Relaxed structures: P63/mcm Hf5Al3N(0001) on Fm-3m Cu(100)

2 cells of Hf5Al3N(0001) on 17 of Cu(100), with [11-20] along [01-2]; the film is strained by +1.5% and −4.5% in the plane and +1.2% along its normal. The learned potential PET-MAD placed the film on the substrate, for up to three pairs of terminations. DFT then relaxed up to 6 Å on each side of the interface, with the rest of the substrate held and the rest of the film rigid, and the same atoms of each slab alone.

The interface (30 Al, 119 Cu, 50 Hf and 10 N atoms), relaxed in r2SCAN+rVV10:
209
Lattice="2.5239 7.5718 0 -12.6197 5.0479 0 0 0 38.4" pbc="T T F"
Cu -5.048 2.523 6.555
Cu -2.524 2.523 6.555
Cu 0 2.523 6.555
Cu -10.096 5.047 6.555
Cu -7.572 5.047 6.555
Cu -5.048 5.047 6.555
Cu -2.524 5.047 6.555
Cu 0 5.047 6.555
Cu -10.096 7.571 6.555
Cu -7.572 7.571 6.555
Cu -5.048 7.57 6.555
Cu -2.524 7.571 6.555
Cu 0 7.57 6.555
Cu 2.524 7.571 6.555
Cu -10.096 10.095 6.555
Cu -7.572 10.095 6.555
Cu -5.048 10.094 6.555
Cu -1.263 1.261 8.273
Cu -8.834 3.784 8.273
Cu -6.311 3.784 8.273
Cu -3.787 3.784 8.273
Cu -1.263 3.784 8.273
Cu 1.261 3.784 8.273
Cu -11.358 6.308 8.273
Cu -8.834 6.308 8.273
Cu -6.311 6.308 8.273
Cu -3.787 6.308 8.273
Cu -1.263 6.308 8.273
Cu 1.261 6.308 8.273
Cu -8.834 8.832 8.273
Cu -6.311 8.832 8.273
Cu -3.787 8.832 8.273
Cu -1.263 8.832 8.273
Cu -8.834 11.356 8.273
Cu 0.001 0.001 10.05
Cu -5.047 2.525 10.05
Cu -2.523 2.525 10.05
Cu 0.001 2.525 10.05
Cu -10.095 5.049 10.05
Cu -7.571 5.049 10.05
Cu -5.047 5.049 10.05
Cu -2.523 5.049 10.05
Cu 0.001 5.049 10.05
Cu -10.095 7.573 10.05
Cu -7.571 7.573 10.05
Cu -5.047 7.573 10.05
Cu -2.523 7.573 10.05
Cu 0.001 7.573 10.05
Cu -10.095 10.097 10.05
Cu -7.571 10.097 10.05
Cu -5.047 10.097 10.05
Cu -1.262 1.262 11.804
Cu -8.834 3.786 11.804
Cu -6.31 3.786 11.804
Cu -3.786 3.786 11.804
Cu -1.262 3.786 11.804
Cu 1.262 3.786 11.804
Cu -11.358 6.31 11.804
Cu -8.834 6.31 11.804
Cu -6.31 6.31 11.804
Cu -3.786 6.31 11.804
Cu -1.262 6.31 11.804
Cu 1.262 6.31 11.804
Cu -8.834 8.834 11.804
Cu -6.31 8.834 11.804
Cu -3.786 8.834 11.804
Cu -1.262 8.834 11.804
Cu -8.834 11.358 11.804
Cu -5.045 2.513 13.595
Cu -2.539 2.474 13.591
Cu -0.026 2.497 13.555
Cu -5.042 5.039 13.582
Cu -2.515 4.997 13.608
Cu -0.018 5.014 13.554
Cu -10.067 5.068 13.573
Cu -7.552 5.098 13.574
Cu -0.032 7.53 13.581
Cu 2.508 7.542 13.572
Cu -10.084 7.579 13.553
Cu -7.565 7.615 13.573
Cu -5.045 7.611 13.579
Cu -2.52 7.557 13.599
Cu -10.083 10.095 13.573
Cu -7.55 10.139 13.576
Cu -5.03 10.14 13.596
Cu -1.328 1.149 15.344
Cu 1.254 3.761 15.267
Cu 1.205 6.221 15.341
Cu -11.363 6.299 15.274
Cu -3.788 6.281 15.281
Cu -6.323 6.398 15.339
Cu -8.787 11.384 15.326
Cu -3.769 3.675 15.402
Cu -1.241 3.659 15.396
Cu -8.742 3.926 15.381
Cu -6.269 3.87 15.397
Cu -1.23 6.186 15.415
Cu -8.832 6.425 15.378
Cu -1.296 8.731 15.434
Cu -8.802 8.873 15.357
Cu -3.784 8.902 15.389
Cu -6.325 8.956 15.362
Cu 2.446 7.435 17.036
Cu -5.122 7.692 17.022
Cu 0.035 2.238 17.074
Cu -10.136 5.216 17.134
Cu -4.897 5.167 17.095
Cu -2.647 7.342 17.079
Cu -10.255 7.739 17.115
Cu -9.991 10.103 17.078
Cu -7.443 10.315 17.115
Cu -2.442 4.827 17.16
Cu -7.556 5.368 17.211
Cu -2.557 2.235 17.263
Cu -5.077 2.575 17.278
Cu 0.161 4.706 17.291
Cu -4.928 10.392 17.292
Cu -0.062 7.327 17.357
Cu -7.679 7.815 17.369
Al -6.082 8.996 18.883
Al -1.019 3.035 18.979
Al 1.467 6.086 19.012
Al -1.835 8.5 18.968
Al -6.121 4.664 19.074
Al -9.368 6.922 19.073
Hf -4.146 6.732 19.329
Hf -3.612 3.672 19.384
Hf -8.85 4.208 19.358
Hf -11.688 5.522 19.359
Hf -1.288 5.779 19.365
Hf -8.673 9.802 19.391
Hf -11.334 8.608 20.221
Hf 0.499 8.357 20.279
Hf -3.882 9.831 20.309
Hf -7.079 6.954 20.376
N -8.07 11.558 20.529
N -2.999 5.368 20.576
Al -3.95 2.221 21.83
Al -7.425 4.501 21.835
Al 0.167 5.839 21.766
Al 0.099 1.574 21.908
Al -4.974 7.846 21.945
Al -9.009 8.473 21.879
Hf -1.764 3.892 21.964
Hf -4.699 5.006 22.02
Hf -9.905 5.734 21.966
Hf -2.344 7.052 22.01
Hf -6.832 10.133 21.999
Hf -9.747 11.307 22.006
N -2.945 5.301 23.339
Hf -7.165 6.912 23.301
Hf 0.42 8.209 23.278
Hf -11.374 8.729 23.277
Hf -3.767 9.947 23.291
N -8.003 11.599 23.329
Al -0.952 2.762 24.746
Hf -3.556 3.586 24.746
Hf -8.829 4.324 24.745
Al -6.051 4.776 24.744
Hf -11.698 5.458 24.742
Hf -1.258 5.586 24.745
Al 1.521 6.038 24.744
Hf -4.127 6.719 24.742
Al -9.524 7.096 24.742
Al -1.952 8.358 24.742
Al -5.999 9.072 24.746
Hf -8.604 9.896 24.746
N -2.952 5.288 26.169
Hf -7.154 6.966 26.169
Hf 0.418 8.228 26.169
Hf -11.366 8.667 26.169
Hf -3.795 9.929 26.169
N -8 11.598 26.169
Al 0.09 1.525 27.62
Al -3.951 2.213 27.622
Hf -1.77 3.857 27.559
Al -7.421 4.544 27.609
Hf -4.652 4.996 27.57
Hf -9.911 5.74 27.561
Al 0.151 5.806 27.609
Hf -2.339 7.002 27.561
Al -4.958 7.835 27.62
Al -8.998 8.523 27.622
Hf -6.818 10.167 27.559
Hf -9.7 11.306 27.57
N -2.927 5.284 28.869
N -7.974 11.594 28.869
Hf -7.152 6.956 29.073
Hf 0.42 8.218 29.073
Hf -11.369 8.679 29.072
Hf -3.797 9.941 29.072
Hf -3.554 3.618 30.424
Hf -8.855 4.323 30.366
Hf -11.68 5.432 30.445
Hf -1.283 5.585 30.366
Hf -4.109 6.694 30.445
Hf -8.601 9.928 30.424
Al -0.906 2.708 30.464
Al -6.1 4.768 30.48
Al 1.472 6.029 30.48
Al -9.502 7.153 30.461
Al -1.93 8.415 30.461
Al -5.954 9.018 30.464
N -2.996 5.303 31.441
N -8.044 11.613 31.441
Hf -7.13 6.962 31.897
Hf 0.441 8.224 31.897
Hf -11.348 8.657 31.896
Hf -3.776 9.919 31.896

The strained slab of P63/mcm Hf5Al3N(0001) alone (30 Al, 50 Hf and 10 N atoms), relaxed in r2SCAN+rVV10:
90
Lattice="2.5239 7.5718 0 -12.6197 5.0479 0 0 0 26.88" pbc="T T F"
Al -0.944 2.758 6.894
Al -5.997 9.065 6.899
Al -9.518 7.072 6.956
Al -1.945 8.333 6.972
Al -6.056 4.764 7.288
Al 1.517 6.024 7.288
Hf -8.818 4.315 7.47
Hf -1.246 5.577 7.47
Hf -3.535 3.548 7.559
Hf -11.688 5.47 7.572
Hf -4.118 6.732 7.572
Hf -8.584 9.858 7.56
Hf -7.179 7.069 8.429
Hf 0.401 8.333 8.428
Hf -11.373 8.542 8.428
Hf -3.805 9.807 8.425
N -2.941 5.282 8.688
N -7.988 11.592 8.689
Al -7.378 4.547 9.876
Al 0.194 5.809 9.875
Al 0.087 1.534 10.078
Al -3.946 2.2 10.065
Hf -9.893 5.754 10.149
Hf -2.322 7.016 10.149
Al -4.963 7.844 10.075
Al -8.994 8.511 10.07
Hf -1.747 3.848 10.15
Hf -4.66 4.99 10.19
Hf -6.795 10.158 10.151
Hf -9.708 11.3 10.191
Hf -7.136 6.894 11.442
Hf 0.435 8.157 11.441
Hf -11.369 8.725 11.437
Hf -3.796 9.986 11.436
N -2.92 5.295 11.498
N -7.968 11.604 11.498
Al -0.935 2.757 12.909
Hf -3.54 3.58 12.908
Hf -8.813 4.318 12.907
Al -6.035 4.77 12.906
Hf -11.682 5.452 12.905
Hf -1.242 5.58 12.907
Al 1.537 6.032 12.906
Hf -4.11 6.714 12.905
Al -9.508 7.091 12.905
Al -1.936 8.352 12.905
Al -5.983 9.066 12.909
Hf -8.588 9.89 12.908
N -2.936 5.282 14.331
Hf -7.138 6.96 14.331
Hf 0.434 8.222 14.331
Hf -11.35 8.661 14.331
Hf -3.779 9.923 14.331
N -7.984 11.592 14.331
Hf -1.754 3.851 15.721
Hf -4.636 4.99 15.732
Hf -9.895 5.734 15.723
Hf -2.323 6.996 15.723
Hf -6.802 10.161 15.721
Hf -9.684 11.3 15.732
Al 0.106 1.519 15.782
Al -3.934 2.207 15.784
Al -7.405 4.538 15.771
Al 0.167 5.8 15.771
Al -4.942 7.829 15.782
Al -8.982 8.517 15.784
N -2.911 5.278 17.031
N -7.958 11.588 17.031
Hf -7.136 6.95 17.236
Hf 0.436 8.213 17.236
Hf -11.353 8.673 17.235
Hf -3.781 9.935 17.235
Hf -8.839 4.317 18.528
Hf -1.267 5.579 18.528
Al -0.89 2.702 18.626
Hf -3.538 3.612 18.586
Al -6.084 4.762 18.642
Hf -11.664 5.427 18.608
Al 1.488 6.024 18.642
Hf -4.092 6.688 18.608
Al -9.486 7.147 18.623
Al -1.914 8.409 18.623
Al -5.937 9.012 18.626
Hf -8.585 9.922 18.586
N -2.98 5.297 19.603
N -8.027 11.607 19.603
Hf -7.114 6.957 20.059
Hf 0.458 8.219 20.059
Hf -11.331 8.651 20.059
Hf -3.76 9.913 20.059

The interface (30 Al, 119 Cu, 50 Hf and 10 N atoms), relaxed in r2SCAN+rVV10:
209
Lattice="2.5239 7.5718 0 -12.6197 5.0479 0 0 0 38.4" pbc="T T F"
Cu -5.048 2.523 6.594
Cu -2.524 2.523 6.594
Cu 0 2.523 6.594
Cu -10.096 5.047 6.594
Cu -7.572 5.047 6.594
Cu -5.048 5.047 6.594
Cu -2.524 5.047 6.594
Cu 0 5.047 6.594
Cu -10.096 7.571 6.594
Cu -7.572 7.571 6.594
Cu -5.048 7.57 6.594
Cu -2.524 7.571 6.594
Cu 0 7.57 6.594
Cu 2.524 7.571 6.594
Cu -10.096 10.095 6.594
Cu -7.572 10.095 6.594
Cu -5.048 10.094 6.594
Cu -1.263 1.261 8.312
Cu -8.834 3.784 8.312
Cu -6.311 3.784 8.312
Cu -3.787 3.784 8.312
Cu -1.263 3.784 8.312
Cu 1.261 3.784 8.312
Cu -11.358 6.308 8.312
Cu -8.834 6.308 8.312
Cu -6.311 6.308 8.312
Cu -3.787 6.308 8.312
Cu -1.263 6.308 8.312
Cu 1.261 6.308 8.312
Cu -8.834 8.832 8.312
Cu -6.311 8.832 8.312
Cu -3.787 8.832 8.312
Cu -1.263 8.832 8.312
Cu -8.834 11.356 8.312
Cu 0.001 0.001 10.089
Cu -5.047 2.525 10.089
Cu -2.523 2.525 10.089
Cu 0.001 2.525 10.089
Cu -10.095 5.049 10.089
Cu -7.571 5.049 10.089
Cu -5.047 5.049 10.089
Cu -2.523 5.049 10.089
Cu 0.001 5.049 10.089
Cu -10.095 7.573 10.089
Cu -7.571 7.573 10.089
Cu -5.047 7.573 10.089
Cu -2.523 7.573 10.089
Cu 0.001 7.573 10.089
Cu -10.095 10.097 10.089
Cu -7.571 10.097 10.089
Cu -5.047 10.097 10.089
Cu -1.262 1.262 11.843
Cu -8.834 3.786 11.843
Cu -6.31 3.786 11.843
Cu -3.786 3.786 11.843
Cu -1.262 3.786 11.843
Cu 1.262 3.786 11.843
Cu -11.358 6.31 11.843
Cu -8.834 6.31 11.843
Cu -6.31 6.31 11.843
Cu -3.786 6.31 11.843
Cu -1.262 6.31 11.843
Cu 1.262 6.31 11.843
Cu -8.834 8.834 11.843
Cu -6.31 8.834 11.843
Cu -3.786 8.834 11.843
Cu -1.262 8.834 11.843
Cu -8.834 11.358 11.843
Cu -5.146 2.483 13.501
Cu -2.514 2.515 13.545
Cu -10.103 5.065 13.611
Cu -7.628 5.112 13.644
Cu 0.076 7.54 13.601
Cu -10.086 7.551 13.605
Cu -7.515 7.59 13.625
Cu -2.531 7.556 13.604
Cu -5.035 7.655 13.645
Cu -10.098 10.037 13.648
Cu -7.568 10.143 13.59
Cu -5.083 10.159 13.625
Cu -10.034 12.563 13.567
Cu -0.002 4.994 13.657
Cu -5.136 5.167 13.684
Cu -2.527 5.045 13.753
Cu -0.009 2.479 13.867
Cu -4.086 3.632 15.148
Cu -1.279 8.812 15.26
Cu -8.576 8.907 15.349
Cu -1.123 6.461 15.402
Cu -9.086 3.863 15.465
Cu -6.668 3.904 15.492
Cu -8.842 6.44 15.455
Cu -3.842 6.63 15.503
Cu -6.141 8.966 15.476
Cu -3.692 9.13 15.526
Cu -8.982 11.33 15.519
Cu -0.988 0.523 15.559
Cu 1.28 5.759 15.646
Cu -11.207 6.087 15.551
Cu -6.373 6.47 15.581
Cu -10.836 8.433 15.743
Cu -1.975 2.576 15.87
Cu -0.375 4.148 16.017
Cu -2.581 4.853 16.406
Cu -5.035 4.899 16.849
Cu -2.428 7.894 17.233
Cu -7.587 7.929 17.26
Cu 0.104 1.823 17.409
Cu -4.107 2.725 17.419
Cu -8.243 5.102 17.364
Cu -4.888 8.081 17.44
Cu -0.009 8.339 17.414
Cu -9.309 9.863 17.439
Cu -6.711 10.191 17.574
Cu -0.82 5.998 17.744
Cu 1.798 6.84 17.7
Cu -9.89 7.247 17.651
Cu -1.753 3.347 18.159
Hf -6.635 3.205 18.323
Hf -10.787 4.753 18.275
Cu -6.262 6.183 18.286
Hf 0.931 4.207 18.419
Hf -3.417 5.829 18.622
N -7.428 7.598 19.138
N -2.66 1.498 19.159
Al -3.072 8.468 19.582
Al -10.657 7.119 20.004
Al -6.466 10.814 20.014
Al -10.477 11.386 20.022
Hf -8.641 9.053 20.067
Hf -0.764 1.688 20.229
Hf -8.152 5.962 20.248
Hf -0.522 7.289 20.212
Hf -3.637 2.872 20.327
Al -1.407 4.564 20.253
Hf -5.755 7.984 20.317
Al -5.501 5.066 20.374
Hf -6.636 2.812 21.423
Hf -10.874 4.752 21.441
Hf 1.019 4.248 21.472
Hf -3.288 6.313 21.468
N -2.434 1.373 21.693
N -7.51 7.694 21.682
Al -4.471 3.979 22.883
Al -8.472 4.571 22.893
Al -0.902 5.854 22.889
Al -9.485 10.247 22.945
Hf -1.821 3.092 23.038
Hf -6.328 6.27 23.041
Al -11.957 6.925 22.955
Hf -9.198 7.381 23
Hf 1.266 7.531 23.003
Hf -1.624 8.667 23.036
Hf -6.884 9.393 22.989
Al -4.417 8.21 23.134
N -2.429 1.381 24.402
Hf -6.629 3.053 24.402
Hf 0.943 4.315 24.402
Hf -10.849 4.755 24.401
Hf -3.277 6.017 24.401
N -7.477 7.691 24.402
Hf -0.734 1.673 25.827
Hf -3.603 2.806 25.824
Al -1.428 4.445 25.824
Al -5.476 5.159 25.829
Hf -8.08 5.982 25.828
Al 2.096 6.421 25.829
Al -10.575 7.173 25.826
Hf -0.508 7.244 25.828
Hf -5.782 7.982 25.827
Al -3.004 8.435 25.826
Hf -8.651 9.116 25.824
Al -6.476 10.755 25.824
N -2.424 1.378 27.225
N -7.472 7.688 27.225
Hf -6.642 3.025 27.29
Hf 0.93 4.287 27.29
Hf -10.844 4.784 27.292
Hf -3.272 6.046 27.292
Hf -1.804 3.087 28.62
Hf -6.285 6.255 28.628
Hf -9.172 7.388 28.596
Hf 1.286 7.517 28.628
Hf -1.601 8.65 28.596
Hf -6.852 9.397 28.62
Al -4.441 3.921 28.688
Al -8.495 4.593 28.746
Al -0.924 5.855 28.746
Al -9.489 10.23 28.688
Al -11.909 6.952 28.836
Al -4.337 8.214 28.836
N -2.419 1.375 30.032
N -7.467 7.684 30.032
Hf -6.615 3.133 30.319
Hf 0.957 4.395 30.319
Hf -10.901 4.677 30.325
Hf -3.329 5.939 30.325
Hf -0.731 1.667 31.321
Hf -3.598 2.811 31.27
Hf -8.075 5.962 31.261
Hf -0.504 7.224 31.261
Hf -5.779 7.976 31.321
Hf -8.646 9.12 31.27
Al -10.556 7.164 31.477
Al -2.984 8.426 31.477
Al -1.418 4.427 31.671
Al -6.466 10.736 31.671
Al -5.479 5.162 31.855
Al 2.093 6.424 31.855

The strained slab of P63/mcm Hf5Al3N(0001) alone (30 Al, 50 Hf and 10 N atoms), relaxed in r2SCAN+rVV10:
90
Lattice="2.5239 7.5718 0 -12.6197 5.0479 0 0 0 26.88" pbc="T T F"
Hf -6.541 3.455 6.794
Hf -10.678 5.027 6.813
Hf -3.587 5.628 6.821
Hf 0.754 4.029 6.857
N -7.568 7.801 7.313
N -2.668 1.302 7.352
Al -3.189 8.378 7.425
Al -10.497 11.38 7.703
Hf -0.86 1.708 8.338
Hf -3.727 2.793 8.295
Hf -8.142 6.031 8.317
Al -6.452 10.855 8.344
Al -1.532 4.513 8.43
Hf -5.851 7.914 8.42
Hf -8.683 9.068 8.406
Al -10.713 7.176 8.517
Hf -0.548 7.261 8.478
Al -5.536 5.086 8.676
Hf -6.585 2.652 9.576
Hf 1.015 4.539 9.617
Hf -11.085 4.606 9.595
Hf -3.317 6.441 9.581
N -2.429 1.332 9.913
N -7.512 7.718 9.904
Al -8.512 4.558 10.949
Al -4.482 4.006 11.011
Al -11.961 6.974 11.037
Al -0.964 5.876 11.103
Hf -1.858 3.089 11.194
Hf -6.367 6.285 11.226
Hf -9.21 7.37 11.215
Hf 1.244 7.552 11.236
Hf -1.644 8.692 11.227
Hf -6.893 9.408 11.175
Al -9.496 10.211 11.261
Al -4.44 8.206 11.382
N -2.458 1.399 12.582
Hf -6.658 3.071 12.582
Hf 0.914 4.333 12.582
Hf -10.878 4.773 12.581
Hf -3.306 6.035 12.581
N -7.506 7.709 12.582
Hf -0.763 1.691 14.007
Hf -3.632 2.824 14.004
Al -1.457 4.463 14.005
Al -5.505 5.177 14.009
Hf -8.109 6.001 14.008
Al 2.067 6.439 14.009
Al -10.604 7.191 14.006
Hf -0.537 7.263 14.008
Hf -5.811 8 14.007
Al -3.032 8.453 14.006
Hf -8.68 9.134 14.004
Al -6.505 10.773 14.005
N -2.453 1.396 15.405
N -7.501 7.706 15.405
Hf -6.671 3.043 15.47
Hf 0.901 4.305 15.47
Hf -10.873 4.802 15.472
Hf -3.301 6.064 15.472
Hf -1.833 3.105 16.8
Hf -6.314 6.273 16.808
Hf -9.201 7.406 16.776
Hf 1.257 7.535 16.808
Hf -1.63 8.668 16.776
Hf -6.881 9.415 16.8
Al -4.47 3.939 16.868
Al -8.524 4.611 16.927
Al -0.953 5.873 16.927
Al -9.518 10.248 16.868
Al -11.938 6.97 17.016
Al -4.366 8.232 17.016
N -2.448 1.393 18.212
N -7.496 7.702 18.212
Hf -6.644 3.151 18.499
Hf 0.928 4.413 18.499
Hf -10.93 4.695 18.505
Hf -3.358 5.957 18.505
Hf -3.627 2.829 19.45
Hf -8.105 5.98 19.441
Hf -0.533 7.242 19.441
Hf -8.675 9.138 19.45
Hf -0.76 1.685 19.501
Hf -5.808 7.994 19.501
Al -10.585 7.182 19.657
Al -3.013 8.444 19.657
Al -1.447 4.445 19.851
Al -6.495 10.755 19.851
Al -5.508 5.181 20.035
Al 2.064 6.442 20.035
